Relaxed structures from a DFT study of CH3C(C)NCHCHN adsorbed on Al/Ni-terminated NiAl(110)

They can include metastable forms and reference structures, such as a clean host or a free molecule. Learned potentials proposed many of the starting structures, and made any amorphous part.

A slab (Al32C5H5N2Ni32), relaxed in rev-vdW-DF2 with the first 32 atoms held:
76
Lattice="9.9787 0 0 -3.3262 9.408 0 0 0 22.5" pbc="T T F"
Ni 0 0 6
Al 2.495 0 6
Ni 4.989 0 6
Al 7.484 0 6
Al -0.832 2.352 6
Ni 1.663 2.352 6
Al 4.158 2.352 6
Ni 6.652 2.352 6
Ni -1.663 4.704 6
Al 0.832 4.704 6
Ni 3.326 4.704 6
Al 5.821 4.704 6
Al -2.495 7.056 6
Ni 0 7.056 6
Al 2.495 7.056 6
Ni 4.989 7.056 6
Al 0.832 1.176 8.037
Ni 3.326 1.176 8.037
Al 5.821 1.176 8.037
Ni 8.316 1.176 8.037
Ni 0 3.528 8.037
Al 2.495 3.528 8.037
Ni 4.989 3.528 8.037
Al 7.484 3.528 8.037
Al -0.832 5.88 8.037
Ni 1.663 5.88 8.037
Al 4.158 5.88 8.037
Ni 6.653 5.88 8.037
Ni -1.663 8.232 8.037
Al 0.832 8.232 8.037
Ni 3.326 8.232 8.037
Al 5.821 8.232 8.037
Ni 5.005 0.029 10.049
Al 7.492 0.008 10.031
Ni 1.645 2.351 10.037
Al 5.82 4.708 10.039
Al 2.506 7.05 10.043
Al -2.491 7.064 10.026
Ni 5.014 7.085 10
Ni -3.321 9.406 10.022
Al -0.829 9.395 10.018
Al 4.161 2.342 10.119
Ni 6.616 2.337 10.064
Al 9.136 2.352 10.051
Ni -1.627 4.727 10.063
Al 0.837 4.7 10.09
Ni 3.29 4.651 10.135
Ni 0.01 7.013 10.063
Ni 8.296 1.151 11.973
Ni 6.677 5.918 11.957
Ni -1.669 8.225 11.957
Ni 3.346 8.267 11.95
Ni 3.18 1.015 12.069
Ni -0.02 3.387 12.059
Al 2.445 3.382 12.112
Al 7.508 3.528 12.107
Ni 5.111 3.706 12.095
Ni 1.772 6.036 12.097
Al 4.22 5.967 12.071
Al 0.838 8.245 12.096
Al 0.772 1.109 12.176
Al 5.878 1.137 12.248
Al -0.915 5.935 12.201
Al 5.826 8.235 12.172
C 4.39 2.123 13.086
N 0.411 4.971 13.149
N 2.88 3.711 13.956
C 4.137 3.113 14.067
C 1.221 5.408 14.152
C 2.369 4.716 14.649
H 0.897 6.28 14.735
H 5.941 2.862 15.196
C 4.975 3.374 15.284
H 5.162 4.45 15.43
H 2.864 5.096 15.549
H 4.458 2.995 16.183

A slab (Al32C5H5N2Ni32), relaxed in rev-vdW-DF2 with the first 32 atoms held:
76
Lattice="9.9787 0 0 -3.3262 9.408 0 0 0 22.5" pbc="T T F"
Ni 0 0 6
Al 2.495 0 6
Ni 4.989 0 6
Al 7.484 0 6
Al -0.832 2.352 6
Ni 1.663 2.352 6
Al 4.158 2.352 6
Ni 6.652 2.352 6
Ni -1.663 4.704 6
Al 0.832 4.704 6
Ni 3.326 4.704 6
Al 5.821 4.704 6
Al -2.495 7.056 6
Ni 0 7.056 6
Al 2.495 7.056 6
Ni 4.989 7.056 6
Al 0.832 1.176 8.037
Ni 3.326 1.176 8.037
Al 5.821 1.176 8.037
Ni 8.316 1.176 8.037
Ni 0 3.528 8.037
Al 2.495 3.528 8.037
Ni 4.989 3.528 8.037
Al 7.484 3.528 8.037
Al -0.832 5.88 8.037
Ni 1.663 5.88 8.037
Al 4.158 5.88 8.037
Ni 6.653 5.88 8.037
Ni -1.663 8.232 8.037
Al 0.832 8.232 8.037
Ni 3.326 8.232 8.037
Al 5.821 8.232 8.037
Al 7.491 0.006 10.026
Ni 9.975 0.004 10.022
Ni 1.669 2.334 10.037
Al 9.134 2.349 10.018
Ni -1.641 4.729 10.048
Al 5.811 4.713 10.043
Al -2.49 7.066 10.031
Al 2.499 7.056 10.039
Ni 5.008 7.088 10
Ni 4.999 0.042 10.063
Ni 6.609 2.347 10.063
Al 4.152 2.355 10.09
Al 0.822 4.703 10.119
Ni 3.288 4.651 10.135
Ni -0.002 7.017 10.064
Al -0.828 9.397 10.051
Ni 8.311 1.167 11.957
Ni 6.679 5.91 11.95
Ni -1.68 8.205 11.972
Ni 3.354 8.267 11.957
Ni 3.2 1.109 12.059
Ni -0.102 3.335 12.068
Al 2.374 3.431 12.112
Al 7.495 3.538 12.096
Ni 5.101 3.683 12.097
Al 4.22 5.968 12.072
Ni 1.79 6.054 12.096
Al 0.824 8.254 12.107
Al 0.788 1.097 12.176
Al 5.9 1.115 12.2
Al -0.887 5.92 12.247
Al 5.822 8.238 12.172
N 4.55 2.044 13.147
C 0.539 4.846 13.085
N 2.538 3.951 13.956
C 1.556 4.936 14.067
C 4.691 2.952 14.153
C 3.656 3.803 14.65
H 5.622 2.938 14.735
H 0.718 6.555 15.194
C 1.518 5.811 15.286
H 2.473 6.341 15.438
H 3.848 4.394 15.552
H 1.324 5.196 16.183

A slab (Al32C5H5N2Ni32), relaxed in rev-vdW-DF2 with the first 32 atoms held:
76
Lattice="9.9787 0 0 -3.3262 9.408 0 0 0 22.5" pbc="T T F"
Ni 0 0 6
Al 2.495 0 6
Ni 4.989 0 6
Al 7.484 0 6
Al -0.832 2.352 6
Ni 1.663 2.352 6
Al 4.158 2.352 6
Ni 6.652 2.352 6
Ni -1.663 4.704 6
Al 0.832 4.704 6
Ni 3.326 4.704 6
Al 5.821 4.704 6
Al -2.495 7.056 6
Ni 0 7.056 6
Al 2.495 7.056 6
Ni 4.989 7.056 6
Al 0.832 1.176 8.037
Ni 3.326 1.176 8.037
Al 5.821 1.176 8.037
Ni 8.316 1.176 8.037
Ni 0 3.528 8.037
Al 2.495 3.528 8.037
Ni 4.989 3.528 8.037
Al 7.484 3.528 8.037
Al -0.832 5.88 8.037
Ni 1.663 5.88 8.037
Al 4.158 5.88 8.037
Ni 6.653 5.88 8.037
Ni -1.663 8.232 8.037
Al 0.832 8.232 8.037
Ni 3.326 8.232 8.037
Al 5.821 8.232 8.037
Al 7.474 0.011 10.03
Ni 9.957 0.007 10.023
Al 9.136 2.352 10.032
Ni -1.633 4.731 10.047
Al 5.824 4.733 10.008
Ni -0.012 7.019 10.049
Ni 4.99 7.094 10.006
Al 7.479 7.067 10.021
Al -0.848 9.387 10.023
Ni 4.982 0.037 10.068
Al 4.156 2.349 10.062
Ni 1.686 2.35 10.077
Ni 6.613 2.352 10.058
Al 0.837 4.7 10.144
Ni 3.294 4.657 10.128
Al 2.491 7.057 10.061
Ni 6.657 5.925 11.941
Ni 8.251 1.182 11.97
Ni 5.129 3.772 12.02
Ni -1.71 8.211 11.957
Ni 3.322 8.318 11.977
Ni 3.142 0.953 12.053
Ni -0.08 3.368 12.064
Al 7.499 3.553 12.12
Ni 1.776 6.034 12.123
Al 4.199 5.995 12.111
Al 0.819 8.213 12.131
Al 0.747 1.105 12.175
Al 5.78 1.203 12.191
Al 2.588 3.352 12.174
Al 5.796 8.253 12.172
Al -0.919 5.94 12.25
N 4.369 2.226 13.058
C 0.489 4.893 13.111
N 2.416 3.861 14.005
C 1.459 4.849 14.135
C 4.344 2.604 14.388
C 3.358 3.454 14.878
H 5.133 2.249 15.061
H 0.649 6.454 15.304
C 1.388 5.651 15.401
H 2.367 6.088 15.656
H 3.363 3.795 15.916
H 1.083 4.999 16.239

A slab (Al32C5H5N2Ni32), relaxed in rev-vdW-DF2 with the first 32 atoms held:
76
Lattice="9.9787 0 0 -3.3262 9.408 0 0 0 22.5" pbc="T T F"
Ni 0 0 6
Al 2.495 0 6
Ni 4.989 0 6
Al 7.484 0 6
Al -0.832 2.352 6
Ni 1.663 2.352 6
Al 4.158 2.352 6
Ni 6.652 2.352 6
Ni -1.663 4.704 6
Al 0.832 4.704 6
Ni 3.326 4.704 6
Al 5.821 4.704 6
Al -2.495 7.056 6
Ni 0 7.056 6
Al 2.495 7.056 6
Ni 4.989 7.056 6
Al 0.832 1.176 8.037
Ni 3.326 1.176 8.037
Al 5.821 1.176 8.037
Ni 8.316 1.176 8.037
Ni 0 3.528 8.037
Al 2.495 3.528 8.037
Ni 4.989 3.528 8.037
Al 7.484 3.528 8.037
Al -0.832 5.88 8.037
Ni 1.663 5.88 8.037
Al 4.158 5.88 8.037
Ni 6.653 5.88 8.037
Ni -1.663 8.232 8.037
Al 0.832 8.232 8.037
Ni 3.326 8.232 8.037
Al 5.821 8.232 8.037
Ni 0.03 0.026 10.047
Al 7.487 0.029 10.009
Ni 1.652 2.314 10.049
Ni 6.654 2.39 10.006
Al 9.142 2.363 10.021
Al 0.816 4.683 10.023
Al 5.811 4.715 10.03
Ni 8.295 4.711 10.023
Al 7.473 7.056 10.031
Al 4.155 2.353 10.061
Ni 3.32 4.741 10.068
Ni 0.022 7.053 10.076
Al 2.493 7.053 10.063
Ni 4.95 7.056 10.057
Al -0.826 9.404 10.143
Ni 1.631 9.361 10.128
Ni 8.321 1.22 11.941
Ni -0.046 3.506 11.958
Ni 4.986 3.613 11.977
Ni 6.59 5.886 11.969
Ni 3.466 8.475 12.023
Ni 3.44 1.33 12.123
Al 5.863 1.291 12.11
Al 2.483 3.51 12.13
Ni 1.48 5.66 12.053
Ni -1.742 8.071 12.063
Al 5.837 8.256 12.12
Al 7.46 3.549 12.172
Al -0.914 5.809 12.175
Al 4.121 5.905 12.191
Al 0.919 8.057 12.173
Al 0.746 1.235 12.251
C 2.154 0.187 13.112
N 2.712 6.927 13.058
N 0.756 8.566 14.005
C 3.124 0.143 14.135
C 2.693 7.318 14.383
C 1.705 8.166 14.874
H 3.49 6.976 15.053
H 2.313 1.747 15.304
C 3.054 0.945 15.402
H 4.032 1.387 15.653
H 1.716 8.515 15.909
H 2.752 0.294 16.241

A slab (Al32C5H5N2Ni32), relaxed in rev-vdW-DF2 with the first 32 atoms held:
76
Lattice="9.9787 0 0 -3.3262 9.408 0 0 0 22.5" pbc="T T F"
Ni 0 0 6
Al 2.495 0 6
Ni 4.989 0 6
Al 7.484 0 6
Al -0.832 2.352 6
Ni 1.663 2.352 6
Al 4.158 2.352 6
Ni 6.652 2.352 6
Ni -1.663 4.704 6
Al 0.832 4.704 6
Ni 3.326 4.704 6
Al 5.821 4.704 6
Al -2.495 7.056 6
Ni 0 7.056 6
Al 2.495 7.056 6
Ni 4.989 7.056 6
Al 0.832 1.176 8.037
Ni 3.326 1.176 8.037
Al 5.821 1.176 8.037
Ni 8.316 1.176 8.037
Ni 0 3.528 8.037
Al 2.495 3.528 8.037
Ni 4.989 3.528 8.037
Al 7.484 3.528 8.037
Al -0.832 5.88 8.037
Ni 1.663 5.88 8.037
Al 4.158 5.88 8.037
Ni 6.653 5.88 8.037
Ni -1.663 8.232 8.037
Al 0.832 8.232 8.037
Ni 3.326 8.232 8.037
Al 5.821 8.232 8.037
Ni 0.003 0.012 10.045
Al -0.82 2.34 10.016
Ni -1.652 4.695 10.011
Al 5.807 4.717 10.036
Ni 0.001 7.032 10.009
Al 7.478 7.047 10.021
Al 2.494 7.055 10.042
Ni 4.972 7.066 10.027
Al -0.805 9.382 10.032
Ni 5.024 0.017 10.065
Al 7.506 0.023 10.084
Al 4.168 2.348 10.142
Ni 6.653 2.338 10.083
Ni 1.707 2.356 10.122
Al 0.833 4.682 10.057
Ni 3.31 4.69 10.057
Ni -1.677 8.142 11.949
Ni -0.127 3.547 11.979
Ni 1.668 5.856 11.956
Ni 6.636 5.936 11.967
Ni 3.32 8.226 11.968
Ni 3.319 0.914 12.081
Al 0.936 1.036 12.077
Ni 8.312 1.333 12.079
Al 7.424 3.639 12.094
Ni 5.022 3.753 12.107
Al 5.799 8.242 12.133
Al 5.906 1.146 12.222
Al -0.837 5.871 12.169
Al 4.129 5.952 12.194
Al 0.843 8.111 12.154
Al 2.468 3.557 12.25
C 4.465 2.208 13.078
N -0.194 1.982 13.21
N 2.35 2.704 14.03
C 3.54 2.021 14.134
C 0.034 2.4 14.491
C 1.323 2.621 14.94
H 4.712 0.578 15.209
H -0.811 2.505 15.182
C 3.824 1.204 15.359
H 2.961 0.567 15.613
H 1.538 2.697 16.01
H 4.011 1.871 16.218
